Relaxed structures from a DFT study of Al substituting for Sc at the Σ5 (310)[001] symmetric tilt grain boundary in L12 Al3Sc

They can include metastable forms and reference structures, such as a clean host or a free molecule. Learned potentials proposed many of the starting structures, and made any amorphous part.

A bicrystal and its third vector (132 Al and 44 Sc atoms), relaxed in r2SCAN:
176
Lattice="8.1732 0 0 4.0866 12.923 0 0 0 29.1327" pbc="T T T"
Al 3.065 8.68 0.65
Al 7.152 8.68 0.65
Al 3.065 2.185 0.865
Al 7.152 2.185 0.865
Al 1.022 0.281 1.245
Al 5.108 0.281 1.245
Al 5.108 6.67 1.208
Al 9.195 6.67 1.208
Al 3.065 4.717 1.862
Al 7.152 4.717 1.862
Sc 7.152 11.264 1.946
Sc 11.238 11.264 1.946
Al 5.108 9.309 2.431
Al 9.195 9.309 2.431
Al 1.022 2.924 2.504
Al 5.108 2.924 2.504
Sc 3.065 7.357 3.217
Sc 7.152 7.357 3.217
Al 3.065 0.919 3.253
Al 7.152 0.919 3.253
Al 5.108 5.432 3.857
Al 9.195 5.432 3.857
Al 5.108 11.907 3.851
Al 9.195 11.907 3.851
Sc 3.065 3.519 4.535
Sc 7.152 3.519 4.535
Al 7.152 9.948 4.489
Al 11.238 9.948 4.489
Al 1.022 1.565 5.15
Al 5.108 1.565 5.15
Al 5.108 8.014 5.149
Al 9.195 8.014 5.149
Al 3.065 6.082 5.813
Al 7.152 6.082 5.813
Sc 7.152 12.545 5.786
Sc 11.238 12.545 5.786
Al 5.108 10.597 6.433
Al 9.195 10.597 6.433
Al 5.108 4.153 6.469
Al 9.195 4.153 6.469
Al 3.065 2.205 7.107
Al 7.152 2.205 7.107
Sc 3.065 8.655 7.108
Sc 7.152 8.655 7.108
Al 1.022 0.267 7.731
Al 5.108 0.267 7.731
Al 5.108 6.721 7.743
Al 9.195 6.721 7.743
Sc 3.065 4.785 8.42
Sc 7.152 4.785 8.42
Al 7.152 11.244 8.368
Al 11.238 11.244 8.368
Al 5.108 9.291 9.042
Al 9.195 9.291 9.042
Al 1.022 2.844 9.063
Al 5.108 2.844 9.063
Sc 3.065 0.891 9.67
Sc 7.152 0.891 9.67
Al 3.065 7.357 9.74
Al 7.152 7.357 9.74
Al 5.108 11.895 10.297
Al 9.195 11.895 10.297
Al 5.108 5.464 10.358
Al 9.195 5.464 10.358
Sc 7.152 9.954 10.908
Sc 11.238 9.954 10.908
Al 3.065 3.436 11.009
Al 7.152 3.436 11.009
Al 1.022 1.517 11.645
Al 5.108 1.517 11.645
Al 5.108 8.059 11.759
Al 9.195 8.059 11.759
Al 7.152 12.476 12.315
Al 11.238 12.476 12.315
Sc 3.065 6.021 12.363
Sc 7.152 6.021 12.363
Al 5.108 4.034 12.682
Al 9.195 4.034 12.682
Al 5.108 10.663 12.786
Al 9.195 10.663 12.786
Sc 3.065 2.228 13.791
Sc 7.152 2.228 13.791
Al 1.022 0.184 14.022
Al 5.108 0.184 14.022
Sc 3.065 8.933 14.141
Sc 7.152 8.933 14.141
Al 5.108 6.801 14.187
Al 9.195 6.801 14.187
Al 5.108 4.243 15.216
Al 9.195 4.243 15.216
Al 5.108 10.738 15.432
Al 9.195 10.738 15.432
Al 3.065 6.253 15.775
Al 7.152 6.253 15.775
Al 7.152 12.642 15.811
Al 11.238 12.642 15.811
Al 5.108 8.206 16.429
Al 9.195 8.206 16.429
Sc 1.022 1.659 16.512
Sc 5.108 1.659 16.512
Al 3.065 3.614 16.997
Al 7.152 3.614 16.997
Al 7.152 9.999 17.07
Al 11.238 9.999 17.07
Sc 5.108 5.566 17.783
Sc 9.195 5.566 17.783
Al 5.108 12.004 17.82
Al 9.195 12.004 17.82
Al 3.065 1.016 18.417
Al 7.152 1.016 18.417
Al 3.065 7.491 18.424
Al 7.152 7.491 18.424
Al 1.022 2.975 19.056
Al 5.108 2.975 19.056
Sc 5.108 9.404 19.102
Sc 9.195 9.404 19.102
Al 3.065 4.909 19.715
Al 7.152 4.909 19.715
Al 7.152 11.358 19.716
Al 11.238 11.358 19.716
Sc 1.022 0.378 20.352
Sc 5.108 0.378 20.352
Al 5.108 6.841 20.379
Al 9.195 6.841 20.379
Al 3.065 2.326 20.999
Al 7.152 2.326 20.999
Al 3.065 8.77 21.035
Al 7.152 8.77 21.035
Sc 5.108 4.268 21.674
Sc 9.195 4.268 21.674
Al 5.108 10.718 21.674
Al 9.195 10.718 21.674
Al 3.065 6.202 22.309
Al 7.152 6.202 22.309
Al 7.152 12.656 22.297
Al 11.238 12.656 22.297
Al 1.022 1.679 22.935
Al 5.108 1.679 22.935
Sc 5.108 8.138 22.986
Sc 9.195 8.138 22.986
Al 3.065 3.632 23.609
Al 7.152 3.632 23.609
Al 7.152 10.079 23.629
Al 11.238 10.079 23.629
Sc 5.108 12.032 24.236
Sc 9.195 12.032 24.236
Al 5.108 5.566 24.307
Al 9.195 5.566 24.307
Al 3.065 1.028 24.863
Al 7.152 1.028 24.863
Al 3.065 7.459 24.924
Al 7.152 7.459 24.924
Sc 1.022 2.969 25.474
Sc 5.108 2.969 25.474
Al 5.108 9.487 25.576
Al 9.195 9.487 25.576
Al 7.152 11.406 26.211
Al 11.238 11.406 26.211
Al 3.065 4.864 26.325
Al 7.152 4.864 26.325
Al 1.022 0.447 26.881
Al 5.108 0.447 26.881
Sc 5.108 6.902 26.929
Sc 9.195 6.902 26.929
Al 3.065 8.889 27.249
Al 7.152 8.889 27.249
Al 3.065 2.26 27.352
Al 7.152 2.26 27.352
Sc 5.108 10.695 28.357
Sc 9.195 10.695 28.357
Al 7.152 12.739 28.589
Al 11.238 12.739 28.589
Sc 5.108 3.99 28.707
Sc 9.195 3.99 28.707
Al 3.065 6.122 28.753
Al 7.152 6.122 28.753

A bicrystal and its third vector (66 Al and 22 Sc atoms), relaxed in r2SCAN:
88
Lattice="4.0866 0 0 0 12.923 0 0 0 29.1411" pbc="T T T"
Al 3.065 8.68 0.65
Al 3.065 2.181 0.864
Al 1.022 0.281 1.242
Al 1.022 6.671 1.207
Al 3.065 4.717 1.862
Sc 3.065 11.266 1.947
Al 1.022 9.311 2.431
Al 1.022 2.928 2.504
Sc 3.065 7.358 3.218
Al 3.065 0.921 3.254
Al 1.022 5.434 3.857
Al 1.022 11.909 3.852
Sc 3.065 3.523 4.536
Al 3.065 9.95 4.492
Al 1.022 8.017 5.15
Al 1.022 1.568 5.152
Al 3.065 6.084 5.814
Sc 3.065 12.547 5.789
Al 1.022 10.599 6.434
Al 1.022 4.155 6.471
Al 3.065 2.208 7.109
Sc 3.065 8.657 7.11
Al 1.022 0.27 7.733
Al 1.022 6.722 7.745
Sc 3.065 4.787 8.421
Al 3.065 11.247 8.372
Al 1.022 9.292 9.046
Al 1.022 2.848 9.064
Sc 3.065 0.895 9.673
Al 3.065 7.358 9.743
Al 1.022 11.899 10.303
Al 1.022 5.467 10.361
Sc 3.065 9.956 10.913
Al 3.065 3.439 11.012
Al 1.022 1.52 11.648
Al 1.022 8.061 11.762
Al 3.065 12.48 12.319
Sc 3.065 6.024 12.365
Al 1.022 4.038 12.687
Al 1.022 10.666 12.79
Sc 3.065 2.231 13.798
Al 1.022 0.188 14.026
Sc 3.065 8.935 14.145
Al 1.022 6.802 14.189
Al 1.022 4.243 15.221
Al 1.022 10.742 15.434
Al 3.065 6.252 15.778
Al 3.065 12.642 15.813
Al 1.022 8.206 16.432
Sc 1.022 1.657 16.517
Al 3.065 3.612 17.001
Al 3.065 9.995 17.074
Sc 1.022 5.565 17.789
Al 1.022 12.002 17.825
Al 3.065 1.014 18.423
Al 3.065 7.489 18.428
Al 1.022 2.973 19.062
Sc 1.022 9.4 19.107
Al 3.065 4.906 19.72
Al 3.065 11.355 19.723
Sc 1.022 0.376 20.359
Al 1.022 6.839 20.385
Al 3.065 2.324 21.005
Al 3.065 8.768 21.041
Sc 1.022 4.266 21.681
Al 1.022 10.715 21.68
Al 3.065 6.201 22.316
Al 3.065 12.653 22.304
Al 1.022 1.676 22.942
Sc 1.022 8.136 22.992
Al 3.065 3.631 23.617
Al 3.065 10.075 23.634
Sc 1.022 12.028 24.243
Al 1.022 5.565 24.313
Al 3.065 1.024 24.873
Al 3.065 7.456 24.932
Sc 1.022 2.967 25.483
Al 1.022 9.484 25.583
Al 3.065 11.403 26.219
Al 3.065 4.862 26.332
Al 1.022 0.443 26.89
Sc 1.022 6.899 26.936
Al 3.065 8.885 27.258
Al 3.065 2.257 27.36
Sc 1.022 10.692 28.368
Al 3.065 12.735 28.597
Sc 1.022 3.988 28.715
Al 3.065 6.121 28.76
